Relaxed structures from a DFT study of interstitial Te inside the layer in free-standing monolayer GaTe

They can include metastable forms and reference structures, such as a clean host or a free molecule. Learned potentials proposed many of the starting structures, and made any amorphous part.

A slab (Ga72Te73, charge -1, net moment 1 μB), relaxed in HSE06:
145
Lattice="24.5458 0 0 -12.2729 21.2573 0 0 0 21" pbc="T T F"
Te 19.991 2.094 7.494
Te 0.302 2.3 7.673
Te -1.948 6.196 7.673
Te 12.228 2.348 8.105
Te 16.236 2.336 8.102
Te 4.214 2.373 8.084
Te 8.213 2.361 8.099
Te 2.119 5.947 8.089
Te 6.192 5.919 8.088
Te 10.253 5.901 8.127
Te 14.325 5.882 8.097
Te -4.081 9.418 8.107
Te 12.286 9.446 8.109
Te 16.375 9.425 8.075
Te 0.071 9.548 8.084
Te 4.132 9.488 8.088
Te 8.209 9.463 8.114
Te -6.135 12.984 8.085
Te -2.05 12.999 8.084
Te 2.061 13.017 8.099
Te 6.147 13.014 8.127
Te 10.233 13.002 8.109
Te 14.32 12.991 8.104
Te -8.186 16.536 8.085
Te -4.102 16.526 8.1
Te -0.021 16.519 8.115
Te 4.057 16.501 8.105
Te 8.165 16.55 8.097
Te 12.259 16.554 8.075
Te 1.987 20.042 8.101
Te 6.051 19.978 8.102
Te -10.248 20.099 8.106
Te -6.131 20.067 8.084
Te -2.067 20.064 8.115
Te 18.459 5.825 8.152
Te 10.183 20.159 8.152
Ga -0.909 4.198 9.1
Ga 20.312 0.165 9.224
Ga 18.481 3.337 9.223
Ga 2.09 3.519 9.245
Ga 0.002 7.135 9.246
Ga 4.1 0.006 9.319
Ga -0.026 0.177 9.275
Ga -3.95 6.973 9.275
Ga 16.398 7.049 9.324
Ga 4.161 7.126 9.328
Ga -2.035 10.633 9.319
Ga 14.345 10.617 9.343
Ga 18.416 10.611 9.325
Ga -8.174 14.175 9.338
Ga -4.096 14.163 9.344
Ga 12.276 14.2 9.343
Ga -6.146 17.714 9.344
Ga 14.307 17.728 9.325
Ga 10.213 17.762 9.324
Ga 4.043 21.229 9.327
Ga 8.168 0 9.356
Ga 10.23 3.533 9.378
Ga 14.264 3.517 9.368
Ga 6.204 3.559 9.356
Ga 8.216 7.099 9.363
Ga 12.31 7.081 9.362
Ga 10.253 10.643 9.362
Ga 2.094 10.678 9.356
Ga 6.166 10.65 9.363
Ga -0.006 14.158 9.356
Ga 4.084 14.177 9.378
Ga 8.197 14.205 9.361
Ga -2.063 17.704 9.361
Ga 2.026 17.697 9.365
Ga 6.088 17.68 9.368
Ga -0.024 21.249 9.365
Te 21.709 3.085 10.276
Ga -0.031 0.142 11.748
Ga 20.364 0.143 11.736
Ga 18.489 3.391 11.736
Ga 1.973 3.532 11.724
Ga -3.983 6.987 11.748
Ga -0.045 7.028 11.724
Ga 4.086 0.01 11.767
Ga 8.162 0.001 11.81
Ga 10.224 3.534 11.83
Ga 14.283 3.532 11.811
Ga 6.159 3.56 11.8
Ga 4.136 7.111 11.774
Ga 8.204 7.095 11.816
Ga 12.304 7.081 11.815
Ga 16.382 7.059 11.77
Ga -2.039 10.618 11.768
Ga 2.072 10.639 11.8
Ga 6.156 10.642 11.816
Ga 10.249 10.641 11.813
Ga 14.343 10.618 11.798
Ga 18.411 10.61 11.773
Ga -8.175 14.175 11.792
Ga -4.096 14.158 11.797
Ga -0.008 14.153 11.81
Ga 4.082 14.172 11.83
Ga 8.194 14.2 11.815
Ga 12.276 14.198 11.798
Ga -6.151 17.716 11.797
Ga -2.064 17.703 11.812
Ga 2.029 17.698 11.819
Ga 6.11 17.688 11.811
Ga 10.214 17.743 11.77
Ga 14.304 17.724 11.773
Ga 4.047 21.231 11.78
Ga -0.022 21.251 11.819
Ga 22.423 3.497 12.655
Te 18.46 5.824 12.909
Te 2.053 5.909 12.936
Te 10.183 20.16 12.909
Te 16.332 2.341 13.014
Te 4.075 2.388 12.983
Te -4.083 9.396 12.971
Te 0.015 9.42 12.983
Te 16.385 9.42 13.044
Te -6.139 12.971 13.041
Te -2.056 12.967 13.05
Te 14.324 12.993 13.036
Te -8.199 16.54 13.041
Te 12.26 16.565 13.043
Te -10.267 20.108 12.971
Te -6.162 20.078 13.049
Te 6.103 20.058 13.014
Te 12.25 2.347 13.091
Te 8.172 2.358 13.078
Te 6.151 5.918 13.062
Te 10.246 5.908 13.065
Te 14.344 5.899 13.066
Te 4.11 9.453 13.062
Te 8.204 9.46 13.066
Te 12.293 9.452 13.058
Te 2.037 12.983 13.078
Te 6.149 13.004 13.065
Te 10.241 13.005 13.057
Te -4.113 16.52 13.052
Te -0.023 16.514 13.062
Te 4.067 16.52 13.091
Te 8.19 16.558 13.066
Te -2.074 20.065 13.061
Te 2.012 20.057 13.067
Te 0.162 2.321 13.31
Te -1.999 6.063 13.31
Te 20.209 2.219 13.506

A slab (Ga72Te73, charge -2), relaxed in HSE06:
145
Lattice="24.5458 0 0 -12.2729 21.2573 0 0 0 21" pbc="T T F"
Te 19.948 2.069 7.462
Te 0.213 2.381 7.762
Te -1.923 6.082 7.757
Te 4.245 2.35 8.017
Te 0.067 9.587 8.017
Te 12.232 2.349 8.101
Te 16.238 2.341 8.11
Te 8.223 2.362 8.092
Te 6.197 5.916 8.079
Te 10.261 5.902 8.122
Te 14.332 5.881 8.101
Te 2.128 5.951 8.066
Te -4.077 9.413 8.096
Te 12.29 9.447 8.109
Te 16.382 9.422 8.079
Te 4.132 9.494 8.079
Te 8.211 9.464 8.108
Te -6.135 12.985 8.084
Te -2.053 13.006 8.08
Te 2.067 13.026 8.092
Te 6.151 13.02 8.122
Te 10.236 13.005 8.11
Te 14.322 12.993 8.106
Te -8.186 16.537 8.084
Te -4.1 16.528 8.094
Te -0.018 16.524 8.11
Te 4.06 16.504 8.101
Te 8.169 16.557 8.102
Te 12.26 16.562 8.079
Te 1.995 20.047 8.106
Te 6.057 19.978 8.112
Te -10.251 20.106 8.097
Te -6.127 20.062 8.08
Te -2.062 20.065 8.11
Te 18.475 5.821 8.158
Te 10.188 20.174 8.158
Ga 20.329 0.19 9.234
Ga 18.509 3.339 9.234
Ga 2.109 3.5 9.193
Ga -0.005 7.163 9.191
Ga 4.096 0.018 9.299
Ga 8.169 0.001 9.346
Ga -0.017 0.232 9.259
Ga 6.19 3.544 9.334
Ga -3.898 6.955 9.258
Ga 16.419 7.039 9.324
Ga 4.151 7.12 9.306
Ga -6.109 10.606 9.319
Ga -2.027 10.624 9.298
Ga 14.354 10.615 9.341
Ga 2.074 10.674 9.334
Ga -8.169 14.179 9.336
Ga -4.094 14.166 9.338
Ga -0.005 14.159 9.346
Ga 12.28 14.209 9.341
Ga -6.142 17.714 9.339
Ga -10.233 17.75 9.319
Ga 10.215 17.784 9.325
Ga 4.055 21.236 9.331
Ga 10.233 3.532 9.372
Ga 14.267 3.514 9.37
Ga 8.215 7.095 9.352
Ga 12.316 7.079 9.358
Ga 10.253 10.643 9.356
Ga 6.161 10.652 9.352
Ga 4.084 14.181 9.372
Ga 8.198 14.212 9.358
Ga -2.062 17.704 9.354
Ga 2.03 17.698 9.361
Ga 6.086 17.683 9.37
Ga -0.021 21.251 9.361
Ga -0.648 4.354 9.694
Te 21.682 3.08 10.199
Ga -0.034 0.147 11.727
Ga 20.359 0.159 11.742
Ga 18.499 3.379 11.741
Ga 1.93 3.568 11.657
Ga -3.98 6.983 11.726
Ga -0.037 6.966 11.656
Ga 4.079 0.036 11.752
Ga 8.159 0.003 11.8
Ga 6.131 3.545 11.783
Ga 10.219 3.532 11.823
Ga 14.279 3.528 11.813
Ga 16.394 7.05 11.771
Ga 4.129 7.107 11.752
Ga 8.201 7.09 11.804
Ga 12.306 7.078 11.811
Ga -6.121 10.606 11.767
Ga -2.02 10.598 11.752
Ga 2.044 10.621 11.783
Ga 6.15 10.641 11.804
Ga 10.248 10.64 11.807
Ga 14.35 10.616 11.796
Ga -0.008 14.149 11.8
Ga -8.17 14.178 11.789
Ga -4.093 14.157 11.791
Ga 4.077 14.169 11.823
Ga 8.193 14.203 11.812
Ga 12.278 14.205 11.796
Ga -10.239 17.739 11.767
Ga -6.15 17.719 11.791
Ga -2.065 17.703 11.806
Ga 2.029 17.696 11.816
Ga 6.104 17.687 11.813
Ga 10.212 17.758 11.771
Ga 4.05 21.234 11.785
Ga -0.023 21.251 11.816
Ga 22.35 3.458 12.593
Te 18.466 5.818 12.911
Te 2.059 5.911 12.923
Te 10.182 20.167 12.912
Te 16.318 2.34 13.021
Te 4.061 2.395 12.979
Te 6.15 5.913 13.038
Te -4.074 9.395 12.964
Te 0.013 9.402 12.976
Te 16.392 9.419 13.038
Te 4.105 9.454 13.038
Te -6.136 12.971 13.035
Te -2.055 12.959 13.031
Te 14.326 12.994 13.031
Te -8.198 16.543 13.035
Te -4.112 16.52 13.047
Te 12.263 16.571 13.038
Te 6.095 20.047 13.021
Te -10.264 20.117 12.964
Te -6.167 20.083 13.032
Te 12.241 2.347 13.089
Te 8.164 2.361 13.061
Te 10.245 5.908 13.056
Te 14.344 5.899 13.063
Te 8.201 9.458 13.053
Te 12.294 9.452 13.05
Te 2.036 12.974 13.061
Te 6.149 13.003 13.056
Te 10.242 13.006 13.051
Te -0.025 16.511 13.053
Te 4.062 16.512 13.09
Te 8.19 16.558 13.064
Te -2.077 20.065 13.053
Te 2.008 20.054 13.062
Te 0.138 2.342 13.264
Te -1.995 6.035 13.267
Te 20.167 2.195 13.538

A slab (Ga72Te73, charge -2), relaxed in HSE06:
145
Lattice="24.5458 0 0 -12.2729 21.2573 0 0 0 21" pbc="T T F"
Te -9.939 19.908 7.462
Te -0.053 2.486 7.741
Te 10.09 20.055 7.737
Te 8.159 2.353 7.932
Te 12.257 2.363 7.942
Te 10.207 5.907 7.947
Te 14.301 5.912 7.945
Te -4.08 9.43 7.938
Te 12.259 9.461 7.948
Te 16.353 9.458 7.942
Te -6.105 12.967 7.907
Te -2.018 12.965 7.946
Te 14.312 13.012 7.934
Te -4.049 16.508 7.934
Te 0.035 16.52 7.946
Te -2.011 20.057 7.907
Te 2.066 20.073 7.94
Te 16.35 2.367 7.96
Te -2.059 5.86 8.018
Te 2.029 5.85 8.035
Te 6.11 5.874 7.96
Te 18.396 5.911 7.959
Te 0.011 9.413 7.968
Te 4.092 9.426 7.963
Te 8.176 9.449 7.968
Te 2.069 12.975 7.952
Te 6.154 12.998 7.964
Te 10.239 13.026 7.962
Te -8.136 16.5 7.977
Te 4.125 16.538 7.969
Te 8.22 16.572 8.037
Te -6.088 20.05 7.977
Te 6.169 20.108 8.021
Te 4.037 2.275 8.086
Te 20.441 2.367 8.08
Te 12.319 16.622 8.088
Ga -12.122 21.165 8.413
Ga 16.372 0 9.217
Ga 6.11 3.505 9.227
Ga 10.196 3.533 9.186
Ga 14.3 3.545 9.194
Ga 18.369 3.564 9.245
Ga -0.026 7.053 9.247
Ga 4.077 7.061 9.232
Ga 8.152 7.071 9.202
Ga 12.253 7.095 9.191
Ga 16.35 7.097 9.194
Ga 20.456 7.077 9.216
Ga -6.121 10.624 9.175
Ga -2.035 10.603 9.199
Ga 2.049 10.612 9.208
Ga 6.126 10.632 9.21
Ga 10.223 10.659 9.203
Ga 14.309 10.658 9.187
Ga -8.148 14.14 9.185
Ga -4.072 14.15 9.182
Ga 0.022 14.157 9.193
Ga 4.106 14.173 9.209
Ga 8.195 14.193 9.234
Ga 12.291 14.211 9.228
Ga -6.091 17.685 9.213
Ga -2.019 17.705 9.182
Ga 2.072 17.715 9.2
Ga 6.151 17.751 9.249
Ga -4.049 21.24 9.184
Ga 0.01 21.243 9.175
Ga 20.572 0.024 9.346
Ga 1.938 3.438 9.271
Ga 22.534 3.432 9.343
Ga -10.128 17.867 9.255
Ga 10.263 17.859 9.274
Ga -8.267 21.092 9.254
Te -11.46 20.775 10.805
Ga 23.147 0.801 11.308
Ga 10.185 3.533 11.64
Ga 14.285 3.549 11.647
Ga 12.248 7.098 11.642
Ga 16.34 7.107 11.646
Ga -6.128 10.636 11.626
Ga 14.304 10.667 11.64
Ga -8.129 14.139 11.628
Ga -4.073 14.153 11.637
Ga 0.019 14.158 11.645
Ga -2.022 17.704 11.637
Ga -4.039 21.224 11.627
Ga -0.005 21.243 11.626
Ga 16.313 -0.001 11.666
Ga 1.854 3.409 11.738
Ga 6.084 3.493 11.673
Ga 18.349 3.575 11.69
Ga -4.117 7.128 11.665
Ga -0.019 7.076 11.701
Ga 4.063 7.06 11.68
Ga 8.147 7.07 11.657
Ga -2.039 10.613 11.653
Ga 2.05 10.62 11.661
Ga 6.125 10.633 11.664
Ga 10.222 10.663 11.657
Ga 4.098 14.168 11.661
Ga 8.189 14.205 11.682
Ga 12.287 14.239 11.674
Ga -6.098 17.689 11.668
Ga 2.061 17.713 11.654
Ga 6.133 17.731 11.702
Ga 10.247 17.946 11.741
Ga -2.04 3.615 11.806
Ga -10.1 17.901 11.762
Ga -8.284 21.051 11.762
Ga 8.12 21.21 11.809
Te 4.026 2.276 12.839
Te 12.314 16.629 12.84
Te 8.169 2.334 12.896
Te 12.24 2.356 12.876
Te 16.303 2.372 12.92
Te 20.373 2.406 12.929
Te 2.032 5.865 12.902
Te 6.119 5.875 12.918
Te 10.211 5.901 12.888
Te 14.29 5.919 12.89
Te 18.369 5.949 12.919
Te 4.091 9.439 12.915
Te 8.179 9.447 12.893
Te -4.111 9.48 12.906
Te 0.009 9.458 12.919
Te 12.266 9.46 12.889
Te 16.351 9.475 12.876
Te -6.103 12.959 12.897
Te -2.025 12.978 12.888
Te 2.056 12.981 12.905
Te 6.142 12.991 12.916
Te 10.242 13.016 12.92
Te 14.334 13.012 12.896
Te -8.1 16.432 12.887
Te -4.038 16.5 12.893
Te 0.019 16.519 12.889
Te 4.084 16.516 12.92
Te 8.208 16.561 12.903
Te -6.011 20.053 12.885
Te -2.004 20.06 12.897
Te 2.005 20.075 12.906
Te -2.113 6.04 12.984
Te 5.983 20.062 12.986
Te -0.122 2.533 13.235
Te 10.014 20.092 13.242
Te -9.716 19.778 13.538

A slab (Ga72Te73, charge +2), relaxed in rev-vdW-DF2:
145
Lattice="24.6431 0 0 -12.3216 21.3416 0 0 0 21" pbc="T T F"
Te 0.364 2.186 7.408
Te -2.058 6.228 7.734
Te 4.217 2.357 7.925
Te 2.077 5.975 7.931
Te -10.211 20.086 7.91
Te 8.269 2.368 7.978
Te 12.364 2.37 8.04
Te 6.197 5.939 7.952
Te 10.291 5.929 8.015
Te 0.025 9.544 8.012
Te 4.128 9.513 7.967
Te 8.23 9.493 7.998
Te 12.329 9.48 8.022
Te 16.425 9.475 8.037
Te -6.15 13.028 8.009
Te 10.268 13.038 8.008
Te 14.377 13.033 8.012
Te -2.051 13.051 8.003
Te 2.062 13.065 8
Te 6.165 13.052 8.014
Te -8.196 16.572 7.986
Te -4.09 16.589 8.004
Te 0.013 16.606 8.024
Te 4.105 16.601 8.034
Te 8.204 16.594 8.018
Te 12.317 16.585 7.984
Te -6.112 20.133 7.953
Te -2.024 20.155 8.012
Te 14.391 5.925 8.06
Te -4.112 9.469 8.072
Te 6.125 20.141 8.083
Te 2.07 20.17 8.064
Te 10.209 20.163 8.071
Te 16.505 2.375 8.168
Ga -1.586 3.733 8.174
Te 18.47 5.903 8.154
Te 20.556 2.393 8.288
Ga 2.108 3.536 9.061
Ga -12.252 21.339 9.119
Ga 6.234 3.577 9.244
Ga 4.164 7.144 9.229
Ga 0.039 7.161 9.223
Ga -8.17 21.31 9.2
Ga 8.236 -0.001 9.268
Ga 12.323 0.002 9.33
Ga 10.293 3.562 9.298
Ga 8.232 7.125 9.275
Ga 12.319 7.122 9.319
Ga -2.046 10.706 9.301
Ga 2.104 10.709 9.279
Ga 6.181 10.677 9.281
Ga 10.273 10.671 9.297
Ga 14.364 10.675 9.312
Ga 18.451 10.687 9.322
Ga -4.105 14.228 9.296
Ga 0.006 14.232 9.297
Ga 4.113 14.225 9.305
Ga 8.221 14.216 9.301
Ga 12.32 14.215 9.288
Ga 16.435 14.212 9.289
Ga 6.155 17.739 9.333
Ga 10.275 17.732 9.294
Ga 14.389 17.737 9.258
Ga -6.148 17.775 9.267
Ga -2.048 17.785 9.298
Ga 2.055 17.783 9.327
Ga 14.369 3.572 9.36
Ga 16.386 7.149 9.372
Ga 20.527 7.113 9.366
Ga 4.089 21.318 9.406
Ga 8.147 21.198 9.452
Ga 18.423 3.629 9.56
Te 22.58 2.549 10.473
Ga 2.037 3.585 11.543
Ga -12.274 21.27 11.612
Ga 8.212 0.003 11.727
Ga 6.168 3.575 11.698
Ga 0 7.116 11.697
Ga 4.147 7.141 11.685
Ga 8.214 7.121 11.735
Ga 2.086 10.687 11.733
Ga 6.171 10.67 11.741
Ga 12.316 14.22 11.747
Ga 16.423 14.229 11.747
Ga -6.161 17.786 11.725
Ga 14.377 17.753 11.717
Ga -8.194 21.319 11.654
Ga 12.301 -0.001 11.787
Ga 10.241 3.561 11.757
Ga 14.312 3.571 11.817
Ga 12.302 7.126 11.778
Ga 16.375 7.147 11.829
Ga 20.502 7.146 11.84
Ga -2.055 10.705 11.753
Ga 10.264 10.671 11.754
Ga 14.355 10.681 11.771
Ga 18.437 10.707 11.776
Ga -4.111 14.233 11.755
Ga -0.001 14.227 11.756
Ga 4.103 14.211 11.763
Ga 8.217 14.213 11.761
Ga 6.147 17.737 11.792
Ga 10.263 17.734 11.75
Ga -2.059 17.785 11.755
Ga 2.043 17.773 11.785
Ga 4.072 21.312 11.861
Ga 8.155 21.332 11.941
Ga 18.415 3.557 12.033
Ga 22.259 3.675 12.836
Te 4.036 2.378 12.879
Te 2.059 5.899 12.893
Te 0.018 2.357 12.96
Te 8.174 2.37 13.017
Te 6.146 5.926 13.001
Te 10.244 5.929 13.039
Te -4.124 9.537 13.038
Te 0.009 9.474 12.984
Te 4.11 9.472 13.017
Te 8.209 9.481 13.03
Te 2.045 13.03 13.044
Te 6.16 13.031 13.037
Te 10.27 13.04 13.04
Te -2.055 13.052 13.049
Te 14.37 13.056 13.037
Te -8.215 16.608 13.014
Te -4.12 16.606 13.028
Te -0.016 16.589 13.048
Te 12.331 16.598 13.03
Te -10.248 20.158 12.956
Te -6.176 20.169 12.994
Te -2.082 20.154 13.042
Te 10.334 20.159 12.979
Te 12.268 2.369 13.074
Te 14.34 5.939 13.099
Te 12.308 9.494 13.055
Te 16.407 9.519 13.086
Te -6.168 13.066 13.05
Te 4.091 16.57 13.066
Te 8.221 16.585 13.061
Te 2.01 20.132 13.098
Te 6.112 20.084 13.144
Te 16.318 2.35 13.153
Te 18.456 5.993 13.15
Te -2.05 6.197 13.301
Te 20.219 2.208 13.592

A slab (Ga72Te73, charge +1, net moment 1 μB), relaxed in rev-vdW-DF2:
145
Lattice="24.6431 0 0 -12.3216 21.3416 0 0 0 21" pbc="T T F"
Te 12.122 16.456 7.478
Te -10.244 20.401 7.478
Te -8.035 16.495 7.682
Te -0.002 2.39 8.024
Te 8.222 2.372 7.977
Te 12.327 2.371 7.991
Te 16.434 2.368 7.993
Te 20.545 2.358 7.976
Te -2.057 5.934 7.997
Te 6.161 5.928 7.99
Te 10.271 5.926 7.995
Te 14.378 5.923 7.99
Te 18.485 5.922 7.997
Te 2.058 5.952 7.987
Te -4.11 9.489 7.983
Te -0.006 9.492 7.994
Te 4.105 9.486 7.987
Te 8.214 9.485 7.99
Te 12.325 9.478 7.976
Te 16.426 9.482 7.978
Te -6.17 13.04 8.026
Te -2.055 13.042 7.979
Te 2.044 13.043 7.994
Te 6.142 13.026 7.987
Te -4.11 16.608 8.026
Te -0.006 16.598 7.984
Te 4.1 16.598 7.998
Te 8.197 16.591 8.024
Te -2.052 20.159 7.979
Te 2.06 20.156 7.998
Te 6.176 20.155 7.977
Te 4.102 2.351 8.078
Te 10.283 13.056 8.076
Te 14.362 13.055 8.057
Ga 14.368 17.789 8.115
Te 10.336 20.117 8.129
Te -6.179 20.16 8.058
Ga 12.338 14.384 9.243
Ga 10.378 17.662 9.247
Ga -8.342 21.249 9.245
Ga -12.16 21.308 9.247
Ga 8.239 0.016 9.275
Ga 12.324 0.002 9.271
Ga 16.443 -0.002 9.271
Ga 20.534 0.001 9.278
Ga 18.491 3.545 9.27
Ga 2.041 3.599 9.271
Ga 6.19 3.562 9.273
Ga 10.275 3.553 9.271
Ga 14.381 3.553 9.272
Ga 22.57 3.563 9.272
Ga -4.112 7.122 9.271
Ga -0.003 7.123 9.271
Ga 4.114 7.122 9.272
Ga 8.218 7.112 9.271
Ga 12.328 7.109 9.27
Ga 16.428 7.11 9.27
Ga 10.278 10.642 9.272
Ga 14.373 10.641 9.273
Ga 18.476 10.648 9.273
Ga -2.061 10.677 9.271
Ga 2.052 10.671 9.272
Ga 6.157 10.66 9.272
Ga -4.094 14.219 9.274
Ga -0.01 14.231 9.271
Ga 4.097 14.225 9.271
Ga 8.172 14.217 9.27
Ga -8.221 14.281 9.259
Ga -6.211 17.763 9.26
Ga -2.037 17.801 9.274
Ga 2.043 17.784 9.272
Ga 6.145 17.798 9.272
Te 13.521 18.276 10.499
Ga 8.238 0.016 11.726
Ga 12.324 0.002 11.73
Ga 16.443 -0.002 11.731
Ga 20.534 0.001 11.725
Ga 18.491 3.545 11.73
Ga 2.041 3.598 11.731
Ga 6.19 3.563 11.728
Ga 10.276 3.554 11.73
Ga 14.381 3.553 11.728
Ga 22.57 3.563 11.73
Ga -4.112 7.122 11.728
Ga -0.003 7.123 11.73
Ga 4.114 7.122 11.729
Ga 8.218 7.112 11.73
Ga 12.328 7.109 11.729
Ga 16.428 7.11 11.729
Ga 10.278 10.642 11.727
Ga 14.373 10.642 11.725
Ga 18.476 10.649 11.725
Ga -2.061 10.677 11.729
Ga 2.052 10.672 11.729
Ga 6.157 10.66 11.729
Ga -4.094 14.22 11.725
Ga -0.009 14.231 11.73
Ga 4.097 14.225 11.73
Ga 8.172 14.217 11.73
Ga -8.222 14.281 11.737
Ga -6.211 17.765 11.738
Ga -2.038 17.801 11.726
Ga 2.043 17.784 11.729
Ga 6.145 17.799 11.73
Ga 12.338 14.384 11.755
Ga 10.376 17.662 11.756
Ga -8.341 21.249 11.756
Ga -12.161 21.309 11.756
Te 4.102 2.35 12.923
Te 10.283 13.057 12.922
Te 14.362 13.056 12.942
Ga 14.367 17.789 12.88
Te 10.336 20.117 12.875
Te -6.179 20.16 12.943
Te -0.002 2.39 12.979
Te 8.222 2.371 13.023
Te 12.327 2.371 13.01
Te 16.434 2.368 13.008
Te 20.544 2.358 13.025
Te -2.057 5.935 13.003
Te 6.161 5.928 13.012
Te 10.271 5.926 13.005
Te 14.378 5.923 13.009
Te 18.485 5.922 13.002
Te 2.058 5.952 13.014
Te -4.111 9.49 13.015
Te -0.006 9.492 13.007
Te 4.105 9.486 13.014
Te 8.214 9.485 13.011
Te 12.325 9.478 13.023
Te 16.426 9.482 13.02
Te -6.172 13.041 12.972
Te -2.056 13.043 13.02
Te 2.044 13.043 13.007
Te 6.142 13.026 13.014
Te -4.112 16.608 12.972
Te -0.006 16.599 13.016
Te 4.1 16.598 13.004
Te 8.197 16.591 12.978
Te -2.053 20.159 13.021
Te 2.06 20.156 13.003
Te 6.176 20.155 13.026
Te -8.037 16.496 13.314
Te 12.122 16.456 13.522
Te -10.244 20.399 13.522

A slab (Ga72Te73), relaxed in rev-vdW-DF2:
145
Lattice="24.6431 0 0 -12.3216 21.3416 0 0 0 21" pbc="T T F"
Te 10.069 20.041 7.432
Te 0.042 2.616 7.56
Te -10.035 20.07 7.561
Te 8.23 2.381 7.975
Te 12.334 2.371 7.999
Te 16.445 2.361 7.98
Te -2.052 5.897 8.044
Te 2.072 5.925 8.043
Te 6.177 5.937 7.974
Te 10.281 5.936 7.993
Te 14.385 5.927 7.995
Te 18.493 5.911 7.975
Te -4.106 9.476 7.989
Te -0.003 9.483 7.975
Te 4.106 9.487 7.983
Te 8.221 9.497 7.999
Te 12.326 9.494 7.995
Te 16.43 9.486 8.003
Te -6.168 13.048 7.989
Te -2.064 13.036 7.995
Te 2.043 13.031 7.993
Te 6.154 13.041 7.991
Te 10.267 13.061 7.98
Te 14.365 13.06 7.976
Te -8.241 16.617 8.044
Te -4.111 16.597 7.976
Te -0.015 16.596 7.993
Te 4.076 16.581 7.979
Te 8.184 16.592 8.01
Te 6.139 20.133 8.009
Te -6.154 20.174 8.043
Te -2.053 20.154 7.983
Te 2.049 20.151 7.991
Ga 0.047 0.028 8.129
Te 20.585 2.312 8.104
Te 4.112 2.374 8.063
Te 12.295 16.671 8.104
Ga 10.204 17.963 9.24
Ga 8.337 21.197 9.241
Ga 8.243 0.022 9.273
Ga -1.92 3.462 9.255
Ga 1.979 3.508 9.25
Ga 18.488 3.547 9.275
Ga 6.2 3.58 9.272
Ga 10.28 3.564 9.268
Ga 14.399 3.552 9.269
Ga -0.002 7.129 9.272
Ga 4.141 7.128 9.272
Ga 8.226 7.121 9.268
Ga 12.335 7.121 9.27
Ga 16.445 7.103 9.268
Ga 20.524 7.105 9.273
Ga -6.154 10.675 9.268
Ga -2.054 10.662 9.267
Ga 2.046 10.66 9.267
Ga 6.155 10.675 9.269
Ga 10.276 10.694 9.269
Ga 14.374 10.69 9.268
Ga -4.116 14.232 9.268
Ga -0.009 14.223 9.269
Ga 4.096 14.221 9.269
Ga 8.208 14.227 9.272
Ga 12.316 14.238 9.275
Ga 16.416 14.222 9.273
Ga -6.149 17.776 9.273
Ga -2.066 17.784 9.268
Ga 2.042 17.778 9.269
Ga 6.119 17.761 9.272
Ga -10.283 17.947 9.255
Ga -8.294 21.301 9.25
Ga 0 21.335 9.269
Ga 4.104 21.337 9.272
Te 11.591 20.922 10.5
Ga 8.243 0.022 11.722
Ga -1.919 3.462 11.744
Ga 1.979 3.509 11.746
Ga 18.488 3.547 11.723
Ga 6.2 3.58 11.722
Ga 10.28 3.564 11.727
Ga 14.399 3.552 11.728
Ga -0.002 7.129 11.722
Ga 4.141 7.128 11.721
Ga 8.226 7.121 11.727
Ga 12.335 7.121 11.726
Ga 16.445 7.103 11.728
Ga 20.524 7.105 11.723
Ga -6.154 10.675 11.727
Ga -2.054 10.662 11.726
Ga 2.046 10.66 11.726
Ga 6.155 10.675 11.726
Ga 10.276 10.693 11.728
Ga 14.374 10.69 11.728
Ga -4.115 14.232 11.726
Ga -0.009 14.223 11.725
Ga 4.096 14.221 11.727
Ga 8.208 14.227 11.725
Ga 12.316 14.237 11.723
Ga 16.416 14.222 11.723
Ga -6.149 17.776 11.722
Ga -2.066 17.784 11.726
Ga 2.042 17.778 11.727
Ga 6.119 17.761 11.727
Ga -10.283 17.948 11.744
Ga -8.294 21.301 11.746
Ga 0 21.335 11.726
Ga 4.103 21.337 11.725
Ga 10.204 17.963 11.76
Ga 8.336 21.197 11.76
Ga 0.049 0.028 12.871
Te 20.585 2.313 12.895
Te 4.113 2.375 12.933
Te 12.295 16.67 12.896
Te 8.23 2.381 13.02
Te 12.334 2.371 12.996
Te 16.445 2.362 13.017
Te -2.051 5.898 12.952
Te 2.072 5.926 12.952
Te 6.177 5.937 13.02
Te 10.281 5.936 13.002
Te 14.385 5.928 13.002
Te 18.493 5.911 13.021
Te -4.106 9.476 13.006
Te -0.003 9.483 13.018
Te 4.105 9.487 13.011
Te 8.22 9.496 12.996
Te 12.326 9.494 13.002
Te 16.431 9.486 12.993
Te -6.168 13.048 13.006
Te -2.064 13.036 12.998
Te 2.042 13.03 13.001
Te 6.153 13.04 13.005
Te 10.267 13.061 13.017
Te 14.366 13.06 13.021
Te -8.24 16.616 12.953
Te -4.111 16.597 13.018
Te -0.016 16.595 13.001
Te 4.075 16.581 13.017
Te 8.183 16.592 12.989
Te 6.138 20.133 12.99
Te -6.153 20.174 12.953
Te -2.053 20.154 13.011
Te 2.048 20.15 13.005
Te 0.043 2.617 13.438
Te -10.034 20.07 13.438
Te 10.07 20.042 13.568
